MgY2S4 (P-6m2)

MgY2S4 was built from MgY2Se4 (P-6m2; itself a randomly generated crystal) by replacing Se by S.

We optimised the atoms and lattice with plane-wave PBE in VASP, keeping the symmetry. We then ran the hybrid HSE06 (VASP) and MS2 (GPAW) on the result. For comparison we relaxed it with the machine-learned potential PET-OMat-S.

Computing times, on virtual CPUs of a shared server
Method | k-points | One run
PBE (VASP) | 6×6×2 | not given
MS2 (GPAW) | 6×6×2 | 3.5 min on 2 CPUs
HSE06 (VASP) | 3×3×1 | not given
PET-OMat-S | n/a | under 1 s on 1 CPU
One run is the wall time to compute the 7-atom cell from scratch, at fixed geometry with those k-points, plus any analysis of its bands, orbitals and charges, which differs between methods.

The formation energy's elemental references include the S8 molecule.

The crystal is hexagonal (P-6m2). Its primitive cell in POSCAR format:
MgY2S4
1.0
4.5949 0 0
-2.2974 3.9793 0
0 0 10.8397
Mg S Y
1 4 2
Direct
0.6667 0.3333 0.5
0.3333 0.6667 0
0.6667 0.3333 0.7324
0.3333 0.6667 0.5
0.6667 0.3333 0.2676
0.3333 0.6667 0.7703
0.3333 0.6667 0.2297

Y has 5 S at 2.49 to 2.93 Å; Mg has 5 S at 2.52 to 2.65 Å.

Property | Method and value
Band gap (eV) | PBE gives 1.84, HSE06 gives 2.68, MS2 gives 2.10
Formation energy (eV/atom) | PBE gives −1.673, PET-OMat-S gives −1.679
Volume per atom (Å³) | PBE gives 28.31, PET-OMat-S gives 28.32
Bulk modulus (GPa) | PBE gives 53, PET-OMat-S gives 52
Harmonic-mean electron mass (m_e) | PBE gives 0.769, MS2 gives 0.753
Harmonic-mean hole mass (m_e) | PBE gives 1.93, MS2 gives 2.10
Mean electronic permittivity | PBE gives 4.86

In PBE the gap is indirect; the valence edge is mainly S p; the conduction edge is mainly Y d.

At 0 K, PBE finds no imaginary vibration at the zone centre, though local-orbital PBE in the program SIESTA finds a vibration that is very soft or unstable.